Relaxed point defects in CuP10 (P-1)

Each is one defect in a periodic cell, named by the atoms that it adds and removes. Nearby atoms may have rearranged, and its site needn't be the most stable one. Unless it was free, the lattice is the bulk crystal's, which may come from another functional.

One interstitial P atom (Cu8P81, charge +3), loosely relaxed in r2SCAN+rVV10:
89
Lattice="-5.7464 11.5132 -0.2522 0.0907 -6.8678 11.1085 8.4814 11.304 -0.3186" pbc="T T T"
P -4.294 13.012 -0.284
P 2.74 12.895 -0.204
P 5.007 13.056 -0.172
P -2.039 13.274 -0.22
P 0.551 17.943 -0.166
P -0.879 6.472 -0.038
P 4.417 7.591 0.418
P -2.658 7.767 0.418
P 0.697 7.979 0.519
P 1.982 19.56 0.457
P 0.461 16.778 1.819
P 2.281 13.468 1.895
P 5.409 13.552 1.938
P -1.585 13.766 1.876
P 0.861 2.125 2.028
P -0.99 5.3 1.987
P 2.504 5.562 2.102
Cu 0.397 14.598 2.419
P 4.673 8.28 2.489
P -2.197 8.352 2.471
P 3.803 14.874 2.483
Cu -1.042 3.129 2.649
P 0.134 8.511 2.573
P 2.755 11.408 2.644
P -2.031 11.725 2.612
P 6.967 8.504 2.718
P 5.015 11.484 2.679
P 1.429 0.108 2.805
P 2.451 3.401 2.928
P -2.691 6.286 3.017
P 1.935 17.98 2.971
P 4.477 6.207 3.148
P 0.557 6.41 3.153
P 0.372 14.608 4.683
P 2.257 11.587 4.811
P 5.464 11.668 4.847
P -1.598 11.813 4.798
Cu 3.827 14.877 4.771
P -1.006 3.167 4.917
P 0.889 0.171 4.981
P -2.152 6.39 5.145
P -4.275 9.555 5.093
Cu 2.474 3.442 5.154
P 4.836 6.311 5.327
P 7.086 6.416 5.341
P 0.105 6.472 5.311
P 2.771 9.481 5.311
P -2.008 9.692 5.253
P 5.031 9.583 5.413
Cu 0.364 12.528 5.568
P 1.928 15.826 5.559
P -2.652 4.31 5.733
P 3.82 12.803 5.687
Cu -1.005 1.084 5.8
P 4.461 4.182 5.797
P 0.557 4.353 5.823
P 2.461 1.333 5.911
P 0.81 -2.07 7.43
P 2.147 9.443 7.409
P -1.553 9.825 7.393
P 5.535 9.683 7.536
P -4.151 7.417 7.657
P -2.206 4.459 7.91
P 2.82 7.402 7.906
P -1.88 7.728 7.911
P 0.391 12.477 7.856
P 4.882 4.336 7.961
P 7.148 4.452 7.984
P 0.055 4.565 7.977
P 5.121 7.599 8.038
Cu 3.828 12.802 7.963
P -0.973 1.081 8.089
Cu 2.461 1.379 8.169
P 2.324 -0.857 8.547
P 3.735 10.575 8.492
P 1.902 13.902 8.469
P 4.486 2.237 8.622
P -2.606 2.38 8.634
P 0.559 2.488 8.663
P 0.776 -3.676 9.913
P 2.162 7.875 9.945
P -1.619 8.372 9.997
P 5.495 8.173 10.122
P 2.188 -2.065 10.472
P 3.678 9.438 10.501
P 4.828 2.742 10.741
P -2.15 2.884 10.733
P 0.125 3.02 10.77
P 7.092 2.974 10.802

One interstitial P atom (Cu8P81, charge -1), relaxed in r2SCAN+rVV10:
89
Lattice="-5.7464 11.5132 -0.2522 0.0907 -6.8678 11.1085 8.4814 11.304 -0.3186" pbc="T T T"
P 2.801 12.941 -0.252
P -1.577 16.181 -0.285
P -4.407 12.965 -0.189
P 5.064 13.137 -0.201
P 0.596 18.005 -0.194
P -2.187 12.777 -0.105
P -0.701 6.507 0.102
P -2.622 7.621 0.39
P 4.482 7.726 0.398
P 2.065 19.632 0.423
P 0.656 8.185 0.725
P 2.274 13.476 1.844
P 0.512 16.841 1.789
P -1.692 13.649 1.894
P 5.43 13.623 1.92
P -0.802 5.366 2.099
P 0.881 1.986 2.171
Cu 0.347 14.582 2.316
P 3.779 14.899 2.449
P -2.414 8.247 2.482
P 4.77 8.255 2.501
P 2.777 11.413 2.583
P 5.037 11.539 2.64
Cu -1.003 3.15 2.656
P 2.394 3.428 2.684
P 7.065 8.527 2.702
P -0.135 8.593 2.733
P -4.323 11.463 2.673
P -2.062 11.597 2.744
P 2.046 18.009 2.931
P -2.673 6.148 2.991
P 4.416 6.152 2.984
P 0.669 6.597 3.244
P 0.356 14.603 4.594
Cu 3.811 14.881 4.739
P 2.245 11.581 4.756
P 5.469 11.698 4.817
P -1.007 3.19 4.923
P -1.651 11.784 4.921
Cu 2.444 3.444 4.984
P 0.885 0.145 5.082
P 4.868 6.294 5.119
P -2.274 6.384 5.137
P 7.122 6.426 5.267
P -0.024 6.522 5.316
P 2.795 9.481 5.259
P -4.309 9.564 5.336
P 5.052 9.606 5.376
P -2.057 9.697 5.5
Cu 0.355 12.543 5.534
P 1.907 15.83 5.485
P 3.798 12.806 5.632
P 4.436 4.196 5.668
P -2.675 4.303 5.743
Cu -1.014 1.113 5.816
P 0.554 4.416 5.783
P 2.43 1.4 5.951
P 2.163 9.443 7.357
P 5.537 9.752 7.502
P 0.738 -1.964 7.668
P -1.598 9.748 7.679
P 4.872 4.366 7.846
P 0.387 12.529 7.828
P -2.23 4.46 7.917
P 7.13 4.487 7.904
P 2.893 7.425 7.87
P -2.07 7.597 7.859
Cu 3.811 12.829 7.901
P 0.034 4.562 7.961
P -4.343 7.521 7.953
P 5.194 7.665 8.019
P -0.983 1.098 8.105
Cu 2.451 1.393 8.218
P 3.722 10.614 8.449
P 1.905 13.952 8.416
P 4.489 2.301 8.615
P -2.63 2.376 8.634
P 0.531 2.508 8.731
P 2.311 -0.822 8.771
P -1.108 7.491 9.84
P 2.237 7.929 9.902
P 5.554 8.259 10.097
P 0.862 -3.505 10.27
P 3.714 9.504 10.464
P 4.92 2.855 10.72
P 2.155 -1.717 10.823
P -2.275 2.796 10.77
P 7.187 3.05 10.762
P -0.027 3.088 10.817

One interstitial P atom (Cu8P81, charge -3), loosely relaxed in r2SCAN+rVV10:
89
Lattice="-5.7464 11.5132 -0.2522 0.0907 -6.8678 11.1085 8.4814 11.304 -0.3186" pbc="T T T"
P 4.983 13.141 -0.288
P -4.456 12.858 -0.164
P -2.184 12.822 -0.125
P 0.99 18.07 -0.13
P -0.625 6.354 0.05
P -0.007 15.369 0.091
P 4.682 7.528 0.262
P -2.657 7.722 0.41
P 2.155 19.908 0.487
P 0.682 8.152 0.636
P 2.278 13.391 1.775
P 5.417 13.623 1.84
P 1.037 17.004 1.814
P -0.731 5.32 2.026
P -1.758 13.349 1.986
P 0.865 1.897 2.196
Cu 0.258 14.25 2.164
P 4.758 8.103 2.367
P 3.755 14.872 2.372
P -2.366 8.218 2.5
P 2.827 11.366 2.532
Cu -1 3.112 2.626
P 5.068 11.536 2.587
P 2.441 3.274 2.723
P -0.023 8.535 2.677
P 6.974 8.778 2.713
P 4.743 5.968 2.842
P -2.206 11.363 2.794
P -2.604 6.097 2.932
P 1.292 -0.163 3.005
P 2.228 18.409 3.05
P 0.743 6.547 3.222
P 0.362 14.594 4.462
P 2.263 11.554 4.698
Cu 3.825 14.862 4.665
P 5.488 11.705 4.771
P -0.979 3.148 4.9
P -1.667 11.726 4.932
Cu 2.463 3.401 5.011
P 4.932 6.273 5.007
P -2.244 6.33 5.089
P 0.86 0.103 5.175
P 2.852 9.451 5.166
P 0.013 6.489 5.288
P 7.161 6.482 5.313
P 5.096 9.616 5.337
P -4.299 9.53 5.444
P 1.926 15.836 5.369
Cu 0.36 12.541 5.46
P 4.475 4.184 5.604
P 3.803 12.796 5.584
P -2.652 4.258 5.702
P -2.044 9.68 5.663
P 0.569 4.386 5.776
Cu -1.024 1.106 5.869
P 2.431 1.361 5.986
P 2.193 9.332 7.247
P 5.536 9.81 7.477
P 3.043 7.342 7.709
P 0.715 -2.029 7.751
P 4.9 4.357 7.786
P 7.155 4.481 7.799
P -1.683 9.895 7.833
P 0.412 12.523 7.767
P -2.252 4.474 7.881
P 0.009 4.585 7.946
Cu 3.809 12.83 7.86
P 5.26 7.71 7.955
P -4.265 7.502 8.059
P -1.013 1.124 8.158
P -1.956 7.747 8.168
Cu 2.425 1.394 8.255
P 3.648 10.587 8.381
P 1.909 13.968 8.363
P 4.501 2.278 8.559
P -2.654 2.419 8.673
P 0.514 2.548 8.739
P 2.162 -0.806 8.941
P 2.046 7.809 9.7
P 5.411 8.292 10.068
P 0.709 -3.603 10.331
P 3.494 9.455 10.342
P -1.781 8.053 10.386
P 4.928 2.738 10.68
P 7.148 3.175 10.679
P -2.286 2.89 10.814
P 0.009 3.119 10.832
P 2.816 6.023 10.76
P 1.886 -1.717 10.922

Cu in place of one P atom (Cu9P79, charge -2), relaxed in r2SCAN+rVV10:
88
Lattice="-5.7464 11.5132 -0.2522 0.0907 -6.8678 11.1085 8.4814 11.304 -0.3186" pbc="T T T"
P 2.734 12.888 -0.252
P 4.996 13.03 -0.259
P -4.31 13.045 -0.197
P -2.046 13.219 -0.145
P 0.293 18.029 -0.124
P -0.92 6.457 0.066
P 2.064 19.413 0.297
P -2.754 7.697 0.43
P 4.344 7.858 0.596
P 0.587 8.024 0.629
P 2.233 13.486 1.841
P 5.435 13.397 1.864
P 0.243 16.99 1.916
P -1.649 13.74 1.963
P -0.985 5.321 2.076
P 0.949 2.086 2.154
Cu 0.346 14.718 2.35
P -2.404 8.296 2.51
P 3.865 14.733 2.476
Cu -1.04 3.08 2.612
P 7.532 8.499 2.636
P 4.898 11.238 2.609
P 2.665 11.354 2.567
P -4.295 11.524 2.608
P 2.46 3.516 2.749
P -0.096 8.501 2.66
Cu 5.225 8.677 2.657
P -2.042 11.648 2.677
P 2.087 17.896 2.861
P -2.793 6.21 3.025
P 0.601 6.468 3.155
P 4.332 6.556 3.157
P 0.385 14.604 4.613
P 2.22 11.502 4.754
P 5.446 11.555 4.764
Cu 3.815 14.79 4.75
P -1.025 3.129 4.886
P -1.62 11.803 4.856
P 0.912 0.146 5.033
Cu 2.484 3.475 5.039
P -2.285 6.332 5.151
P 4.939 6.321 5.175
P 7.221 6.41 5.223
P 2.776 9.388 5.224
P -0.025 6.448 5.253
P 5.037 9.453 5.271
P -4.271 9.564 5.305
P -2.018 9.708 5.42
Cu 0.367 12.532 5.519
P 1.948 15.815 5.486
P 3.809 12.697 5.606
P -2.682 4.236 5.717
P 4.492 4.24 5.698
Cu -1.036 1.04 5.752
P 0.539 4.354 5.76
P 2.454 1.389 5.92
P 2.166 9.373 7.333
P 5.532 9.645 7.449
P -1.521 9.834 7.549
P 0.849 -1.955 7.655
P 2.866 7.35 7.848
P 0.394 12.492 7.802
P 4.923 4.337 7.852
P -2.243 4.409 7.889
P 7.179 4.448 7.908
P 0.01 4.521 7.932
P -4.213 7.528 7.913
Cu 3.813 12.754 7.879
P -0.992 1.043 8.048
P 5.176 7.574 8.002
P -1.91 7.747 8.059
Cu 2.481 1.425 8.193
P 3.744 10.535 8.426
P 1.919 13.898 8.395
P -2.636 2.318 8.593
P 4.531 2.295 8.612
P 0.521 2.456 8.666
P 2.419 -0.795 8.751
P 2.17 7.859 9.869
P 5.491 8.175 10.088
P -1.544 8.327 10.136
P 0.871 -3.49 10.196
P 3.669 9.43 10.443
P -2.264 2.811 10.71
P 4.931 2.794 10.718
P 2.383 -1.917 10.76
P 7.222 2.908 10.757
P -0.002 2.993 10.764

Cu in place of one P atom (Cu9P79, charge -4), loosely relaxed in r2SCAN+rVV10:
88
Lattice="-5.7464 11.5132 -0.2522 0.0907 -6.8678 11.1085 8.4814 11.304 -0.3186" pbc="T T T"
P 2.801 12.903 -0.207
P -4.301 13.053 -0.209
P 5.063 13.127 -0.153
P -2.043 13.242 -0.164
P 0.307 18.015 -0.082
P -0.88 6.507 0.039
P -2.738 7.713 0.383
P 2.036 19.451 0.371
P 4.337 7.846 0.634
P 0.588 8.096 0.629
P 2.266 13.46 1.881
P 5.456 13.542 1.948
P -1.635 13.756 1.95
P 0.297 16.933 1.92
P -0.919 5.361 2.049
P 0.947 2.1 2.139
Cu 0.373 14.673 2.346
P 3.821 14.865 2.442
P -2.419 8.304 2.475
Cu -1.003 3.16 2.59
P 4.841 11.026 2.596
P 2.661 11.327 2.582
P -4.295 11.53 2.585
P 2.467 3.522 2.737
P 7.376 8.525 2.693
P -0.119 8.576 2.652
P -2.049 11.668 2.664
Cu 5.006 8.656 2.783
P 2.071 17.951 2.926
P -2.764 6.202 2.97
P 4.336 6.425 3.158
P 0.617 6.564 3.16
P 0.397 14.582 4.616
P 5.456 11.496 4.683
Cu 3.811 14.784 4.728
P 2.21 11.479 4.752
P -1.616 11.817 4.845
P -0.991 3.139 4.862
P 0.901 0.149 5.013
Cu 2.486 3.477 5.03
P -2.292 6.324 5.107
P 4.957 9.393 5.099
P 4.897 6.28 5.195
P -0.032 6.488 5.245
P 7.182 6.408 5.278
P 2.748 9.382 5.269
P -4.272 9.566 5.278
P -2.021 9.719 5.399
Cu 0.375 12.518 5.522
P 1.949 15.807 5.501
P 3.843 12.663 5.558
Cu -1.05 1.05 5.724
P -2.678 4.224 5.671
P 4.504 4.203 5.714
P 0.547 4.385 5.742
P 2.442 1.388 5.904
P 2.161 9.42 7.407
P 5.517 9.735 7.472
P -1.511 9.842 7.523
P 0.855 -1.952 7.631
P -2.231 4.425 7.849
P 0.395 12.469 7.799
Cu 3.82 12.771 7.846
P 4.923 4.318 7.873
P 7.173 4.435 7.927
P 0.022 4.556 7.915
P 2.887 7.408 7.911
P -4.201 7.534 7.897
P -0.979 1.069 8.012
P 5.2 7.678 8.049
P -1.902 7.757 8.043
Cu 2.483 1.431 8.179
P 1.917 13.876 8.405
P 3.792 10.566 8.476
P -2.63 2.338 8.556
P 4.537 2.268 8.619
P 0.529 2.483 8.64
P 2.423 -0.789 8.729
P 2.185 7.872 9.942
P 5.494 8.247 10.127
P -1.53 8.349 10.117
P 0.874 -3.484 10.18
P 3.659 9.469 10.514
P 2.384 -1.904 10.734
P -2.255 2.837 10.674
P 4.898 2.773 10.714
P 0.004 3.049 10.735
P 7.191 2.908 10.761

Cu in place of one P atom (Cu9P79, charge -1, atomic moments summing to 0.6 μB), loosely relaxed in r2SCAN+rVV10:
88
Lattice="-5.7464 11.5132 -0.2522 0.0907 -6.8678 11.1085 8.4814 11.304 -0.3186" pbc="T T T"
P 2.753 12.926 -0.283
P 5.021 13.071 -0.274
P -4.32 13.035 -0.19
P -2.056 13.19 -0.147
P 0.15 18.096 -0.04
P -0.926 6.465 0.069
P 2.027 19.33 0.291
P -2.754 7.712 0.436
P 0.58 8.032 0.629
P 4.34 8.015 0.862
P 2.25 13.509 1.813
P 5.436 13.503 1.842
P 0.254 16.931 1.902
P -1.66 13.715 1.961
P -0.978 5.339 2.081
P 0.941 2.084 2.159
Cu 0.345 14.667 2.345
P 3.839 14.812 2.45
P -2.402 8.313 2.514
P 2.681 11.391 2.533
Cu -1.027 3.11 2.615
P 7.621 8.455 2.636
P 4.927 11.37 2.572
P -4.308 11.527 2.626
P -0.096 8.523 2.659
P -2.053 11.631 2.682
P 2.462 3.5 2.758
Cu 5.32 8.615 2.909
P 2.087 17.852 2.87
P -2.784 6.226 3.031
P 4.323 6.419 3.153
P 0.6 6.49 3.162
P 0.369 14.606 4.619
P 2.199 11.556 4.716
P 5.434 11.613 4.735
Cu 3.816 14.82 4.73
P -1.026 3.139 4.889
P -1.635 11.793 4.86
P 0.901 0.146 5.05
Cu 2.474 3.46 5.05
P -2.279 6.347 5.158
P 4.937 6.291 5.202
P 7.208 6.393 5.233
P 2.69 9.434 5.179
P 4.936 9.504 5.152
P -0.021 6.46 5.261
P -4.279 9.561 5.313
P -2.025 9.694 5.415
Cu 0.346 12.54 5.526
P 1.938 15.801 5.505
P 3.795 12.732 5.581
P 4.472 4.206 5.743
P -2.68 4.252 5.721
Cu -1.046 1.05 5.762
P 0.537 4.36 5.767
P 2.449 1.38 5.945
P 2.166 9.407 7.311
P 5.568 9.545 7.295
P -1.523 9.8 7.542
P 0.844 -1.967 7.664
P 2.822 7.356 7.806
P 0.398 12.471 7.811
Cu 3.835 12.745 7.843
P 4.914 4.306 7.913
P -2.232 4.413 7.893
P 7.173 4.422 7.934
P 0.024 4.523 7.941
P -4.224 7.512 7.918
P 5.133 7.504 7.917
P -1.922 7.712 8.044
P -1.003 1.036 8.057
Cu 2.48 1.394 8.227
P 3.811 10.517 8.323
P 1.936 13.863 8.393
P -2.633 2.327 8.594
P 4.529 2.247 8.681
P 0.517 2.449 8.67
P 2.426 -0.827 8.754
P 2.195 7.897 9.84
P 5.536 8.17 9.977
P -1.541 8.288 10.12
P 0.873 -3.495 10.205
P 3.745 9.442 10.357
P -2.265 2.823 10.712
P 2.401 -1.946 10.764
P 5.005 2.848 10.76
P 7.285 2.868 10.765
P -0.001 3.002 10.764

Cu in place of one P atom (Cu9P79, charge -3, atomic moments summing to 0.4 μB), loosely relaxed in r2SCAN+rVV10:
88
Lattice="-5.7464 11.5132 -0.2522 0.0907 -6.8678 11.1085 8.4814 11.304 -0.3186" pbc="T T T"
P 2.764 12.902 -0.228
P -4.303 13.055 -0.209
P 5.023 13.076 -0.215
P -2.043 13.239 -0.157
P 0.292 18.033 -0.092
P -0.897 6.486 0.047
P 2.041 19.436 0.345
P -2.742 7.712 0.399
P 4.342 7.864 0.645
P 0.593 8.064 0.624
P 2.247 13.47 1.866
P 5.442 13.461 1.902
P 0.274 16.965 1.925
P -1.638 13.755 1.953
P 0.95 2.096 2.139
P -0.951 5.344 2.055
Cu 0.366 14.701 2.353
P -2.409 8.303 2.485
P 3.846 14.793 2.467
Cu -1.022 3.12 2.591
P 4.89 11.174 2.604
P 2.682 11.339 2.575
P -4.297 11.532 2.591
P 2.464 3.522 2.738
P -0.105 8.541 2.651
P 7.45 8.523 2.674
Cu 5.12 8.675 2.745
P -2.046 11.665 2.664
P 2.078 17.933 2.898
P -2.78 6.208 2.988
P 0.612 6.515 3.148
P 4.335 6.488 3.162
P 0.387 14.597 4.617
P 5.452 11.542 4.74
Cu 3.81 14.79 4.747
P 2.219 11.498 4.754
P -1.618 11.815 4.843
P -1.012 3.14 4.867
P 0.903 0.153 5.017
Cu 2.485 3.479 5.029
P -2.286 6.333 5.12
P 4.913 6.305 5.192
P -0.027 6.472 5.241
P 5 9.435 5.189
P 7.196 6.41 5.254
P 2.765 9.396 5.257
P -4.274 9.57 5.284
P -2.021 9.717 5.4
Cu 0.371 12.528 5.52
P 1.944 15.812 5.498
P 3.822 12.689 5.598
Cu -1.04 1.056 5.74
P -2.681 4.237 5.691
P 4.494 4.224 5.71
P 0.543 4.373 5.741
P 2.448 1.392 5.906
P 2.163 9.412 7.383
P 5.525 9.691 7.445
P -1.519 9.843 7.527
P 0.848 -1.948 7.636
P 0.393 12.478 7.8
P 4.917 4.327 7.869
P -2.235 4.425 7.864
P 7.17 4.443 7.921
P 0.019 4.54 7.914
P 2.864 7.387 7.883
P -4.211 7.535 7.897
Cu 3.814 12.772 7.879
P -0.982 1.065 8.029
P 5.174 7.63 8.023
P -1.91 7.757 8.043
Cu 2.483 1.43 8.179
P 1.912 13.888 8.406
P 3.776 10.558 8.458
P -2.631 2.338 8.573
P 4.533 2.278 8.62
P 2.417 -0.788 8.733
P 0.531 2.476 8.651
P 2.176 7.876 9.911
P 5.492 8.215 10.105
P -1.541 8.345 10.118
P 0.872 -3.483 10.18
P 3.669 9.458 10.48
P 2.379 -1.903 10.74
P -2.254 2.833 10.689
P 4.91 2.784 10.722
P 0.007 3.026 10.747
P 7.202 2.911 10.764

P in place of one Cu atom (Cu7P81, charge +2), relaxed in r2SCAN+rVV10:
88
Lattice="-5.7464 11.5132 -0.2522 0.0907 -6.8678 11.1085 8.4814 11.304 -0.3186" pbc="T T T"
P 2.937 12.867 -0.273
P -2.147 13.166 -0.259
P 0.506 17.879 -0.287
P -4.415 13.079 -0.175
P 5.198 13.134 -0.187
P -0.837 6.555 0.187
P 4.404 7.601 0.336
P 1.984 19.458 0.319
P -2.712 7.758 0.482
P 0.621 8.15 0.755
P 0.447 16.731 1.708
P 2.407 13.411 1.809
P -1.52 13.468 1.825
P 5.545 13.613 1.954
P 0.915 2.069 2.195
P -0.89 5.462 2.219
Cu 0.458 14.492 2.211
P 4.725 8.18 2.427
P 3.864 14.866 2.444
P -2.417 8.365 2.564
P 7.02 8.408 2.6
P 2.917 11.359 2.567
P -4.379 11.493 2.596
P -2.098 11.453 2.574
P 5.174 11.516 2.649
P 2.665 3.324 2.687
Cu -0.923 3.253 2.784
P 4.344 6.072 2.844
P -0.12 8.653 2.761
P 1.964 17.89 2.861
P -2.787 6.279 3.071
P 0.578 6.668 3.402
P 0.485 14.404 4.478
P 2.365 11.494 4.73
P -1.526 11.603 4.726
Cu 3.852 14.833 4.727
P 5.568 11.716 4.829
P 2.595 3.214 4.894
P 0.862 0.217 5.016
P 4.736 6.131 4.993
P -0.883 3.404 5.071
P 7.003 6.307 5.182
P -2.444 6.469 5.221
P 2.938 9.412 5.244
P -4.414 9.62 5.287
P -2.157 9.601 5.383
P 5.193 9.604 5.403
P 1.909 15.741 5.428
P 4.578 3.973 5.534
P -0.232 6.778 5.456
Cu 0.424 12.378 5.47
P 3.859 12.766 5.635
Cu -0.949 1.263 5.841
P -2.696 4.345 5.795
P 2.607 1.245 5.887
P 0.466 4.822 6.111
P 2.229 9.373 7.32
P -1.621 9.781 7.499
P 5.597 9.76 7.546
P 0.719 -1.953 7.646
P 4.808 4.245 7.769
P 7.063 4.39 7.836
P 2.981 7.37 7.844
P 0.37 12.421 7.758
P -4.354 7.509 7.894
Cu 3.808 12.777 7.903
P -2.408 4.487 8.002
P -2.05 7.705 8.017
P 5.282 7.661 8.038
P -0.969 1.166 8.126
Cu 2.4 1.426 8.168
P -0.182 4.753 8.187
P 1.872 13.856 8.347
P 3.735 10.568 8.448
P 4.481 2.192 8.564
P 2.325 -0.823 8.704
P -2.672 2.382 8.669
P 0.498 2.63 8.72
P 2.263 7.809 9.869
P -1.628 8.302 10.081
P 5.576 8.276 10.121
P 0.76 -3.466 10.19
P 3.688 9.439 10.46
P 2.3 -1.936 10.723
P 4.88 2.735 10.661
P 7.143 2.913 10.696
P -2.248 2.879 10.773
P 0.022 3.096 10.848

P in place of one Cu atom (Cu7P81, charge -2), loosely relaxed in r2SCAN+rVV10:
88
Lattice="-5.7464 11.5132 -0.2522 0.0907 -6.8678 11.1085 8.4814 11.304 -0.3186" pbc="T T T"
P 2.819 12.928 -0.199
P 5.08 13.151 -0.138
P 0.366 17.876 -0.144
P -0.704 6.504 0.16
P 1.977 19.397 0.354
P -2.619 7.671 0.466
P 4.367 7.684 0.524
P 0.676 8.143 0.774
P -1.646 13.527 1.77
P 0.809 1.881 1.936
P 2.287 13.512 1.89
P 0.266 16.789 1.865
P 5.449 13.666 1.975
P 2.4 3.381 2.133
P -0.714 5.397 2.157
Cu 0.293 14.547 2.358
P -2.319 8.312 2.536
P 3.792 14.94 2.483
P 4.842 8.314 2.573
P 7.12 8.431 2.637
P -4.369 11.447 2.609
P 2.811 11.441 2.611
P -2.114 11.546 2.65
Cu -0.941 3.172 2.671
P 5.067 11.568 2.664
P -0.081 8.606 2.773
P 1.924 17.874 2.917
P -2.578 6.199 3.058
P 4.217 6.225 3.094
P 0.854 6.529 3.302
P 2.348 4.365 3.909
P 0.242 14.595 4.649
P 2.268 11.584 4.783
P 5.503 11.707 4.841
P -1.668 11.801 4.825
Cu 3.834 14.892 4.769
P 0.914 0.195 5.043
P -0.86 3.199 4.962
P 4.788 6.265 5.221
P -2.141 6.366 5.185
P 7.054 6.373 5.268
P 2.834 9.474 5.268
P -4.308 9.581 5.262
P 0.108 6.508 5.386
P 5.087 9.602 5.392
P -2.074 9.699 5.384
Cu 0.346 12.51 5.512
P 1.867 15.778 5.49
P -2.588 4.273 5.73
P 3.827 12.808 5.655
Cu -0.984 1.124 5.827
P 2.453 1.494 5.816
P 4.301 4.171 5.807
P 0.694 4.426 5.933
P 2.187 9.4 7.362
P 5.564 9.729 7.53
P -1.613 9.856 7.521
P 0.802 -1.945 7.613
P 1.467 15.929 7.687
P -4.249 7.524 7.806
P 0.369 12.479 7.803
P -2.272 4.431 7.938
P 2.923 7.379 7.886
Cu 3.835 12.78 7.922
P 4.973 4.364 7.952
P -1.969 7.753 7.979
P -0.954 1.096 8.115
Cu 2.456 1.444 8.11
P -0.055 4.607 8.052
P 5.217 7.64 8.061
P 1.916 13.86 8.409
P 3.734 10.574 8.459
P 4.501 2.282 8.611
P 2.344 -0.787 8.708
P -2.62 2.348 8.662
P 0.537 2.544 8.718
P 2.207 7.871 9.904
P 0.806 -3.66 10.117
P -1.635 8.211 10.093
P 5.531 8.269 10.138
P 3.671 9.472 10.477
P 4.898 2.753 10.73
P -4.279 5.94 10.718
P 2.282 -2.118 10.832
P -2.205 2.816 10.78
P 7.163 2.879 10.763
P 0.055 3.055 10.83
P -1.983 6.152 10.771

P in place of one Cu atom (Cu7P81, charge +1, atomic moments summing to 0.5 μB), loosely relaxed in r2SCAN+rVV10:
88
Lattice="-5.7464 11.5132 -0.2522 0.0907 -6.8678 11.1085 8.4814 11.304 -0.3186" pbc="T T T"
P 2.894 12.858 -0.221
P 0.515 17.842 -0.189
P 5.157 13.103 -0.142
P -0.825 6.546 0.136
P 4.411 7.549 0.402
P -2.699 7.751 0.443
P 1.987 19.429 0.409
P 0.632 8.142 0.711
P -1.563 13.493 1.752
P 0.443 16.713 1.815
P 2.36 13.414 1.865
P 0.861 1.984 2.016
P 5.507 13.606 1.983
P -0.875 5.437 2.165
Cu 0.398 14.476 2.316
P 2.542 3.288 2.504
P 4.707 8.142 2.491
P -2.401 8.346 2.526
P -4.38 11.46 2.521
P -2.094 11.482 2.536
P 3.834 14.863 2.473
P 2.879 11.36 2.612
Cu -0.93 3.222 2.723
P 7.003 8.393 2.677
P -0.102 8.632 2.722
P 5.135 11.511 2.686
P 1.976 17.884 2.944
P 4.353 6.045 2.995
P -2.766 6.258 3.026
P 0.598 6.641 3.344
P 0.36 14.497 4.606
P 2.513 3.289 4.666
P -1.551 11.687 4.693
Cu 3.84 14.833 4.75
P 2.332 11.513 4.777
P 0.855 0.238 4.937
P 5.548 11.711 4.859
P -0.865 3.388 5.022
P 4.789 6.181 5.141
P -2.409 6.456 5.173
P -4.399 9.656 5.23
P 7.055 6.31 5.277
P 2.916 9.422 5.278
P -2.142 9.672 5.332
P -0.193 6.747 5.405
P 5.173 9.6 5.43
Cu 0.397 12.428 5.507
P 1.916 15.727 5.492
P 3.849 12.772 5.667
Cu -0.956 1.259 5.815
P 2.553 1.369 5.764
P 4.473 4.082 5.776
P -2.678 4.332 5.75
P 0.497 4.782 6.083
P 2.231 9.359 7.36
P -1.608 9.819 7.445
P 0.737 -1.912 7.584
P 5.604 9.728 7.571
P 1.494 15.876 7.691
P -4.335 7.546 7.798
P 0.359 12.432 7.8
P 2.976 7.347 7.88
P -2.036 7.739 7.947
Cu 3.837 12.742 7.934
P 5.009 4.351 7.97
P -2.403 4.483 7.956
P -0.944 1.176 8.101
Cu 2.443 1.502 8.071
P 5.274 7.628 8.069
P -0.186 4.756 8.15
P 1.915 13.805 8.418
P 3.752 10.541 8.479
P 2.34 -0.78 8.644
P 4.516 2.264 8.601
P -2.652 2.381 8.646
P 0.516 2.648 8.693
P 2.253 7.802 9.902
P -1.634 8.305 10.022
P 0.762 -3.502 10.096
P 5.567 8.237 10.154
P 3.693 9.421 10.49
P 2.284 -1.944 10.661
P 4.888 2.688 10.729
P -2.232 2.878 10.748
P 7.148 2.869 10.761
P 0.035 3.099 10.823
P -4.316 6.132 10.757
P -2.041 6.28 10.755
